Relaxed structures: P6/mmm TaB2(10-12) on Pbam Ti9Se2(010)

5 cells of TaB2(10-12) on 4 of Ti9Se2(010), with [4-2-2-3] along [001]; the film is strained by −0.4% and −2.2% in the plane and +0.7% along its normal. The learned potential PET-MAD placed the film on the substrate, for up to three pairs of terminations. DFT then relaxed up to 6 Å on each side of the interface, with the rest of the substrate held and the rest of the film rigid, and the same atoms of each slab alone.

The interface (80 B, 16 Se, 40 Ta and 72 Ti atoms), relaxed in r2SCAN+rVV10:
208
Lattice="6.9377 0 0 0 13.5923 0 0 0 40.32" pbc="T T F"
Se 1.731 6.756 7.21
Se 5.2 6.756 7.21
Se 1.731 13.552 7.21
Se 5.2 13.552 7.21
Ti 3.464 1.939 7.406
Ti 6.933 1.939 7.406
Ti 3.464 8.735 7.406
Ti 6.933 8.735 7.406
Ti 1.735 4.101 8.088
Ti 5.204 4.101 8.088
Ti 1.735 10.898 8.088
Ti 5.204 10.898 8.088
Ti 0 6.102 9.023
Ti 3.468 6.102 9.023
Ti 0 12.898 9.023
Ti 3.468 12.898 9.023
Ti 1.734 1.541 9.433
Ti 5.203 1.541 9.433
Ti 1.734 8.337 9.433
Ti 5.203 8.337 9.433
Ti 0.002 3.45 10.093
Ti 3.471 3.45 10.093
Ti 0.002 10.246 10.093
Ti 3.471 10.246 10.093
Ti 1.734 5.303 11.06
Ti 5.203 5.303 11.06
Ti 1.734 12.099 11.06
Ti 5.203 12.099 11.06
Ti 0 0.72 11.428
Ti 3.469 0.72 11.428
Ti 0 7.516 11.428
Ti 3.469 7.516 11.428
Ti 1.734 2.741 12.326
Ti 5.203 2.741 12.326
Ti 1.734 9.537 12.326
Ti 5.203 9.537 12.326
Se 1.734 0.122 13.208
Se 5.203 0.122 13.208
Se 1.734 6.918 13.208
Se 5.203 6.918 13.208
Ti 0 4.892 13.4
Ti 3.469 4.892 13.4
Ti 0 11.688 13.4
Ti 3.469 11.688 13.4
Ti 0 1.494 14.652
Ti 3.469 1.494 14.652
Ti 0 8.29 14.652
Ti 3.469 8.29 14.652
Se 1.734 3.52 14.844
Se 5.203 3.52 14.844
Se 1.734 10.316 14.844
Se 5.203 10.316 14.844
Ti 1.734 6.139 15.726
Ti 5.203 6.139 15.726
Ti 1.734 12.936 15.726
Ti 5.203 12.936 15.726
Ti 0.002 4.123 16.622
Ti 3.442 4.101 16.644
Ti 0.024 10.909 16.615
Ti 3.452 10.89 16.643
Ti 1.734 1.962 16.909
Ti 5.176 8.749 16.921
Ti 5.243 1.817 17.104
Ti 1.693 8.537 17.084
Ti 3.593 6.846 17.995
Ti 3.316 0.147 18.055
Ti 0.339 0.197 18.223
Ti 6.589 6.985 18.309
Ti 5.248 11.982 18.345
Ti 5.162 4.791 18.461
Ti 1.665 5.16 18.496
Ti 1.758 11.588 18.661
Ti 3.448 9.328 19.04
Ti 0.059 9.578 18.984
Ti 3.36 2.672 19.081
Ti 0.041 2.798 19.067
Ti 5.419 0.833 20.141
Ti 1.568 7.504 20.29
Se 5.076 10.543 20.327
Se 1.702 3.729 20.674
Ti 3.47 12.512 20.698
Se 5.138 3.459 20.802
Ti 6.511 5.654 20.969
Ti 3.889 5.908 21.035
Se 1.876 10.09 21
Ti 0.032 11.928 20.956
Ti 1.411 0.806 21.064
Ti 5.741 8.341 21.251
Ta 0.128 2.772 22.619
Ta 5.739 0.028 22.728
Ta 1.609 5.438 22.713
Ta 2.997 8.158 22.674
Ta 4.418 10.842 22.757
B 5.061 7.035 22.901
B 0.927 12.651 22.97
B 2.226 1.733 23.11
B 3.622 4.42 23.133
B 6.446 9.822 23.107
B 6.518 11.539 23.391
B 0.89 0.716 23.481
B 2.295 3.384 23.518
B 3.697 6.097 23.469
B 5.088 8.768 23.462
Ta 5.736 5.081 24.049
Ta 0.206 7.795 23.998
Ta 1.597 10.552 24.028
Ta 2.971 13.271 23.994
Ta 4.335 2.384 24.087
B 6.456 1.374 24.47
B 0.915 4.069 24.485
B 2.323 6.802 24.457
B 3.699 9.491 24.469
B 5.086 12.22 24.465
B 5.08 0.322 24.931
B 6.476 3.046 24.925
B 0.937 5.756 24.926
B 2.316 8.481 24.916
B 3.71 11.195 24.94
Ta 1.627 2.009 25.424
Ta 3.025 4.743 25.449
Ta 4.424 7.441 25.392
Ta 5.806 10.164 25.396
Ta 0.246 12.896 25.382
B 3.736 0.98 25.873
B 5.13 3.702 25.882
B 6.527 6.42 25.863
B 0.973 9.137 25.854
B 2.353 11.859 25.851
B 5.158 5.386 26.346
B 6.552 8.104 26.333
B 0.998 10.821 26.333
B 2.374 13.537 26.335
B 3.766 2.667 26.36
Ta 5.863 1.627 26.811
Ta 0.325 4.354 26.818
Ta 1.718 7.077 26.815
Ta 3.103 9.791 26.816
Ta 4.483 12.498 26.81
B 1.037 0.597 27.295
B 2.428 3.323 27.308
B 3.825 6.043 27.308
B 5.212 8.758 27.287
B 6.596 11.473 27.286
B 3.847 7.726 27.75
B 1.063 2.282 27.765
B 2.456 5.006 27.769
B 5.237 10.439 27.761
B 6.617 13.157 27.751
Ta 3.174 1.26 28.242
Ta 4.562 3.978 28.242
Ta 5.949 6.697 28.242
Ta 0.399 9.415 28.242
Ta 1.787 12.134 28.242
B 5.288 0.221 28.698
B 6.675 2.939 28.698
B 1.125 5.658 28.698
B 2.513 8.376 28.698
B 3.9 11.095 28.698
B 5.311 1.908 29.16
B 6.699 4.627 29.16
B 1.149 7.345 29.16
B 2.536 10.064 29.16
B 3.924 12.782 29.16
Ta 0.467 0.882 29.663
Ta 1.855 3.601 29.663
Ta 3.242 6.319 29.663
Ta 4.63 9.038 29.663
Ta 6.018 11.756 29.663
B 3.959 2.569 30.099
B 5.347 5.287 30.099
B 6.734 8.006 30.099
B 1.184 10.724 30.099
B 2.572 13.443 30.099
B 2.573 1.548 30.568
B 3.96 4.266 30.568
B 5.348 6.985 30.568
B 6.735 9.703 30.568
B 1.185 12.422 30.568
Ta 4.712 0.496 31.001
Ta 6.099 3.215 31.001
Ta 0.549 5.933 31.001
Ta 1.937 8.652 31.001
Ta 3.324 11.37 31.001
B 1.233 2.204 31.667
B 2.621 4.922 31.667
B 4.008 7.641 31.667
B 5.396 10.359 31.667
B 6.784 13.078 31.667
B 6.825 1.166 32.139
B 1.275 3.884 32.139
B 2.662 6.603 32.139
B 4.05 9.321 32.139
B 5.437 12.04 32.139
Ta 2.047 0.106 32.362
Ta 3.435 2.825 32.362
Ta 4.822 5.543 32.362
Ta 6.21 8.262 32.362
Ta 0.66 10.98 32.362
B 5.444 1.829 32.957
B 6.831 4.548 32.957
B 1.281 7.266 32.957
B 2.668 9.985 32.957
B 4.056 12.703 32.957
B 4.05 0.816 33.21
B 5.437 3.535 33.21
B 6.824 6.253 33.21
B 1.274 8.972 33.21
B 2.662 11.69 33.21

The strained slab of P6/mmm TaB2(10-12) alone (80 B and 40 Ta atoms), relaxed in r2SCAN+rVV10:
120
Lattice="6.9377 0 0 0 13.5923 0 0 0 24" pbc="T T F"
B 1.141 0.535 6.838
Ta 0.287 2.665 6.806
B 2.529 3.254 6.838
Ta 1.674 5.384 6.806
B 3.916 5.972 6.838
Ta 3.062 8.102 6.806
B 5.304 8.691 6.838
Ta 4.449 10.82 6.806
B 6.691 11.409 6.838
Ta 5.837 13.539 6.806
B 2.348 1.638 7.065
B 3.736 4.356 7.065
B 5.123 7.075 7.065
B 6.511 9.793 7.065
B 0.961 12.512 7.065
Ta 4.388 2.338 8.029
Ta 5.775 5.056 8.029
Ta 0.225 7.775 8.029
Ta 1.613 10.493 8.029
Ta 3 13.212 8.029
B 6.495 1.311 8.515
B 0.945 4.029 8.515
B 2.332 6.748 8.515
B 3.72 9.466 8.515
B 5.107 12.184 8.515
B 5.113 0.283 8.954
B 6.501 3.001 8.954
B 0.951 5.72 8.954
B 2.338 8.438 8.954
B 3.726 11.157 8.954
Ta 1.667 1.976 9.436
Ta 3.054 4.695 9.436
Ta 4.442 7.413 9.436
Ta 5.829 10.132 9.436
Ta 0.279 12.85 9.436
B 3.76 0.95 9.882
B 5.148 3.668 9.882
B 6.535 6.387 9.882
B 0.985 9.105 9.882
B 2.373 11.824 9.882
B 3.781 2.635 10.336
B 5.169 5.354 10.336
B 6.556 8.072 10.336
B 1.006 10.791 10.336
B 2.394 13.509 10.336
Ta 5.887 1.601 10.829
Ta 0.337 4.319 10.829
Ta 1.725 7.038 10.829
Ta 3.112 9.756 10.829
Ta 4.5 12.475 10.829
B 1.058 0.577 11.293
B 2.445 3.295 11.293
B 3.833 6.014 11.293
B 5.22 8.732 11.293
B 6.608 11.451 11.293
B 1.083 2.253 11.775
B 2.471 4.971 11.775
B 3.858 7.69 11.775
B 5.246 10.408 11.775
B 6.633 13.127 11.775
Ta 3.185 1.233 12.256
Ta 4.572 3.951 12.256
Ta 5.96 6.67 12.256
Ta 0.41 9.388 12.256
Ta 1.797 12.107 12.256
B 5.298 0.194 12.711
B 6.686 2.912 12.711
B 1.136 5.63 12.711
B 2.523 8.349 12.711
B 3.911 11.068 12.711
B 5.322 1.881 13.174
B 6.709 4.599 13.174
B 1.159 7.318 13.174
B 2.547 10.037 13.174
B 3.934 12.755 13.174
Ta 0.478 0.855 13.676
Ta 1.865 3.574 13.676
Ta 3.253 6.292 13.676
Ta 4.641 9.011 13.676
Ta 6.028 11.729 13.676
B 3.97 2.542 14.112
B 5.357 5.26 14.112
B 6.745 7.979 14.112
B 1.195 10.697 14.112
B 2.582 13.415 14.112
B 2.583 1.521 14.581
B 3.971 4.239 14.581
B 5.358 6.958 14.581
B 6.746 9.676 14.581
B 1.196 12.395 14.581
Ta 4.722 0.469 15.014
Ta 6.11 3.188 15.014
Ta 0.56 5.906 15.014
Ta 1.947 8.625 15.014
Ta 3.335 11.343 15.014
B 1.244 2.177 15.68
B 2.631 4.895 15.68
B 4.019 7.614 15.68
B 5.406 10.332 15.68
B 6.794 13.051 15.68
B 6.835 1.139 16.152
B 1.285 3.857 16.152
B 2.673 6.576 16.152
B 4.06 9.294 16.152
B 5.448 12.013 16.152
Ta 2.058 0.079 16.375
Ta 3.446 2.798 16.375
Ta 4.833 5.516 16.375
Ta 6.221 8.235 16.375
Ta 0.67 10.953 16.375
B 5.454 1.802 16.97
B 6.841 4.521 16.97
B 1.291 7.239 16.97
B 2.679 9.957 16.97
B 4.066 12.676 16.97
B 4.06 0.789 17.223
B 5.447 3.508 17.223
B 6.835 6.226 17.223
B 1.285 8.945 17.223
B 2.672 11.663 17.223

The interface (80 B, 16 Se, 40 Ta and 72 Ti atoms), relaxed in r2SCAN+rVV10:
208
Lattice="6.9377 0 0 0 13.5923 0 0 0 40.32" pbc="T T F"
Se 1.731 6.756 7.285
Se 5.2 6.756 7.285
Se 1.731 13.552 7.285
Se 5.2 13.552 7.285
Ti 3.464 1.939 7.48
Ti 6.933 1.939 7.48
Ti 3.464 8.735 7.48
Ti 6.933 8.735 7.48
Ti 1.735 4.101 8.163
Ti 5.204 4.101 8.163
Ti 1.735 10.898 8.163
Ti 5.204 10.898 8.163
Ti 0 6.102 9.098
Ti 3.468 6.102 9.098
Ti 0 12.898 9.098
Ti 3.468 12.898 9.098
Ti 1.734 1.541 9.507
Ti 5.203 1.541 9.507
Ti 1.734 8.337 9.507
Ti 5.203 8.337 9.507
Ti 0.002 3.45 10.168
Ti 3.471 3.45 10.168
Ti 0.002 10.246 10.168
Ti 3.471 10.246 10.168
Ti 1.734 5.303 11.134
Ti 5.203 5.303 11.134
Ti 1.734 12.099 11.134
Ti 5.203 12.099 11.134
Ti 0 0.72 11.502
Ti 3.469 0.72 11.502
Ti 0 7.516 11.502
Ti 3.469 7.516 11.502
Ti 1.734 2.741 12.4
Ti 5.203 2.741 12.4
Ti 1.734 9.537 12.4
Ti 5.203 9.537 12.4
Se 1.734 0.122 13.282
Se 5.203 0.122 13.282
Se 1.734 6.918 13.282
Se 5.203 6.918 13.282
Ti 0 4.892 13.475
Ti 3.469 4.892 13.475
Ti 0 11.688 13.475
Ti 3.469 11.688 13.475
Ti 0 1.494 14.726
Ti 3.469 1.494 14.726
Ti 0 8.29 14.726
Ti 3.469 8.29 14.726
Se 1.734 3.52 14.919
Se 5.203 3.52 14.919
Se 1.734 10.316 14.919
Se 5.203 10.316 14.919
Ti 1.734 6.139 15.8
Ti 5.203 6.139 15.8
Ti 1.734 12.936 15.8
Ti 5.203 12.936 15.8
Ti 3.468 4.202 16.67
Ti 3.487 10.94 16.728
Ti 6.773 11.057 16.818
Ti 0.035 4.026 16.86
Ti 5.25 8.581 16.931
Ti 1.667 8.692 17.033
Ti 2.09 1.947 17.122
Ti 0.131 0.353 17.531
Ti 5.033 2.055 17.5
Ti 3.566 13.334 17.938
Ti 3.439 7.026 17.961
Ti 6.9 6.809 18.138
Ti 4.992 4.924 18.673
Ti 1.904 5.058 18.705
Ti 1.502 11.816 18.709
Ti 6.832 9.454 18.909
Ti 3.624 9.597 18.947
Ti 5.804 12.44 19.289
Ti 0.475 2.437 19.359
Ti 3.231 1.615 19.912
Ti 1.708 7.54 20.199
Se 5.262 2.965 20.289
Ti 4.993 7.489 20.283
Se 1.712 10.027 20.504
Ti 1.146 0.134 20.665
Se 5.306 10.196 20.726
Ti 6.806 5.221 20.792
Se 2.118 3.787 20.874
Ti 3.391 12.058 20.921
Ti 5.606 0.731 22
Ti 2.939 5.989 22.016
Ti 0.139 11.552 22.026
B 0.723 1.661 22.464
B 4.946 7.1 22.526
B 2.072 12.586 22.573
B 6.292 4.375 22.689
B 3.529 8.159 22.677
B 3.535 9.892 22.667
B 4.964 5.397 22.833
B 6.336 2.686 22.931
B 0.709 13.589 22.921
B 2.171 10.888 22.956
Ta 2.849 1.003 23.404
Ta 1.442 3.734 23.437
Ta 0.112 6.459 23.439
Ta 5.579 9.183 23.453
Ta 4.237 11.898 23.541
B 2.186 7.509 23.672
B 4.937 2.071 23.754
B 3.605 4.742 23.775
B 0.787 10.192 23.78
B 6.315 12.921 23.834
B 3.605 3.079 24.239
B 0.838 8.521 24.202
B 4.979 0.389 24.291
B 2.237 5.811 24.254
B 6.375 11.228 24.299
Ta 0.134 1.387 24.828
Ta 4.304 6.837 24.761
Ta 1.508 12.268 24.843
Ta 5.708 4.109 24.852
Ta 2.898 9.544 24.855
B 6.431 7.873 25.243
B 2.26 2.432 25.251
B 0.89 5.154 25.254
B 5.032 10.581 25.298
B 3.634 13.319 25.27
B 2.269 0.749 25.724
B 6.436 6.184 25.714
B 5.048 8.887 25.734
B 0.896 3.461 25.75
B 3.659 11.618 25.76
Ta 4.376 1.772 26.235
Ta 2.993 4.49 26.233
Ta 1.609 7.201 26.22
Ta 0.201 9.92 26.238
Ta 5.764 12.645 26.243
B 0.934 0.087 26.703
B 6.485 2.8 26.702
B 5.092 5.526 26.691
B 3.712 8.223 26.692
B 2.313 10.953 26.704
B 6.501 1.117 27.168
B 5.108 3.835 27.173
B 3.725 6.549 27.155
B 2.335 9.265 27.166
B 0.948 11.991 27.18
Ta 1.676 2.152 27.617
Ta 0.269 4.871 27.599
Ta 5.847 7.584 27.629
Ta 4.429 10.299 27.613
Ta 3.05 13.024 27.621
B 5.162 0.453 28.112
B 3.775 3.171 28.112
B 2.387 5.89 28.112
B 1 8.608 28.112
B 6.55 11.327 28.112
B 3.81 1.49 28.582
B 2.422 4.208 28.582
B 1.035 6.927 28.582
B 6.585 9.645 28.582
B 5.197 12.364 28.582
Ta 5.913 2.521 29.066
Ta 4.526 5.24 29.066
Ta 3.138 7.958 29.066
Ta 1.751 10.677 29.066
Ta 0.363 13.395 29.066
B 2.472 0.837 29.515
B 1.085 3.556 29.515
B 6.635 6.274 29.515
B 5.247 8.993 29.515
B 3.86 11.711 29.515
B 1.102 1.865 29.978
B 6.652 4.583 29.978
B 5.264 7.302 29.978
B 3.877 10.02 29.978
B 2.489 12.739 29.978
Ta 4.591 0.18 30.441
Ta 3.203 2.898 30.441
Ta 1.816 5.617 30.441
Ta 0.428 8.335 30.441
Ta 5.978 11.053 30.441
B 6.688 1.207 30.928
B 5.301 3.925 30.928
B 3.913 6.644 30.928
B 2.525 9.362 30.928
B 1.138 12.081 30.928
B 5.3 2.23 31.39
B 3.913 4.948 31.39
B 2.525 7.667 31.39
B 1.138 10.385 31.39
B 6.688 13.104 31.39
Ta 1.897 0.555 31.811
Ta 0.509 3.273 31.811
Ta 6.059 5.992 31.811
Ta 4.672 8.71 31.811
Ta 3.284 11.429 31.811
B 3.904 1.544 32.588
B 2.516 4.262 32.588
B 1.129 6.98 32.588
B 6.679 9.699 32.588
B 5.292 12.417 32.588
B 2.59 2.592 32.767
B 1.203 5.31 32.767
B 6.753 8.029 32.767
B 5.365 10.747 32.767
B 3.978 13.466 32.767
Ta 6.072 0.923 33.109
Ta 4.684 3.641 33.109
Ta 3.297 6.36 33.109
Ta 1.909 9.078 33.109
Ta 0.522 11.796 33.109

The strained slab of P6/mmm TaB2(10-12) alone (80 B and 40 Ta atoms), relaxed in r2SCAN+rVV10:
120
Lattice="6.9377 0 0 0 13.5923 0 0 0 24" pbc="T T F"
B 0.828 1.708 6.725
B 6.378 4.426 6.725
B 4.991 7.145 6.725
B 3.603 9.863 6.725
B 2.216 12.582 6.725
B 0.83 0.006 6.988
B 6.38 2.724 6.988
B 4.992 5.443 6.988
B 3.605 8.161 6.988
B 2.217 10.88 6.988
Ta 2.856 1.011 7.592
Ta 1.468 3.729 7.592
Ta 0.081 6.448 7.592
Ta 5.631 9.166 7.592
Ta 4.244 11.885 7.592
B 5.014 2.065 7.848
B 3.627 4.784 7.848
B 2.239 7.502 7.848
B 0.851 10.221 7.848
B 6.402 12.939 7.848
B 5.054 0.384 8.322
B 3.667 3.102 8.322
B 2.279 5.821 8.322
B 0.892 8.539 8.322
B 6.442 11.257 8.322
Ta 0.182 1.398 8.968
Ta 5.732 4.116 8.968
Ta 4.345 6.835 8.968
Ta 2.957 9.553 8.968
Ta 1.57 12.271 8.968
B 2.32 2.448 9.369
B 0.933 5.167 9.369
B 6.483 7.885 9.369
B 5.095 10.604 9.369
B 3.708 13.322 9.369
B 2.323 0.751 9.837
B 0.935 3.469 9.837
B 6.486 6.188 9.837
B 5.098 8.906 9.837
B 3.711 11.624 9.837
Ta 4.416 1.777 10.349
Ta 3.029 4.496 10.349
Ta 1.641 7.214 10.349
Ta 0.254 9.932 10.349
Ta 5.804 12.651 10.349
B 0.98 0.091 10.817
B 6.53 2.81 10.817
B 5.143 5.528 10.817
B 3.755 8.246 10.817
B 2.368 10.965 10.817
B 6.539 1.122 11.279
B 5.151 3.84 11.279
B 3.764 6.559 11.279
B 2.376 9.277 11.279
B 0.989 11.995 11.279
Ta 1.705 2.155 11.717
Ta 0.318 4.874 11.717
Ta 5.868 7.592 11.717
Ta 4.48 10.311 11.717
Ta 3.093 13.029 11.717
B 5.202 0.461 12.223
B 3.815 3.179 12.223
B 2.427 5.898 12.223
B 1.039 8.616 12.223
B 6.59 11.335 12.223
B 3.85 1.498 12.693
B 2.462 4.217 12.693
B 1.075 6.935 12.693
B 6.625 9.653 12.693
B 5.237 12.372 12.693
Ta 5.953 2.529 13.177
Ta 4.566 5.248 13.177
Ta 3.178 7.966 13.177
Ta 1.79 10.685 13.177
Ta 0.403 13.403 13.177
B 2.512 0.845 13.626
B 1.124 3.564 13.626
B 6.674 6.282 13.626
B 5.287 9.001 13.626
B 3.899 11.719 13.626
B 1.141 1.873 14.089
B 6.691 4.591 14.089
B 5.304 7.31 14.089
B 3.916 10.028 14.089
B 2.529 12.747 14.089
Ta 4.63 0.188 14.552
Ta 3.243 2.906 14.552
Ta 1.855 5.625 14.552
Ta 0.468 8.343 14.552
Ta 6.018 11.062 14.552
B 6.728 1.215 15.039
B 5.34 3.933 15.039
B 3.953 6.652 15.039
B 2.565 9.37 15.039
B 1.178 12.089 15.039
B 5.34 2.238 15.5
B 3.952 4.956 15.5
B 2.565 7.675 15.5
B 1.177 10.393 15.5
B 6.727 13.112 15.5
Ta 1.936 0.563 15.922
Ta 0.549 3.281 15.922
Ta 6.099 6 15.922
Ta 4.711 8.718 15.922
Ta 3.324 11.437 15.922
B 3.943 1.552 16.699
B 2.556 4.27 16.699
B 1.169 6.989 16.699
B 6.719 9.707 16.699
B 5.331 12.426 16.699
B 2.63 2.6 16.878
B 1.242 5.318 16.878
B 6.793 8.037 16.878
B 5.405 10.755 16.878
B 4.017 13.474 16.878
Ta 6.112 0.931 17.22
Ta 4.724 3.649 17.22
Ta 3.336 6.368 17.22
Ta 1.949 9.086 17.22
Ta 0.561 11.805 17.22
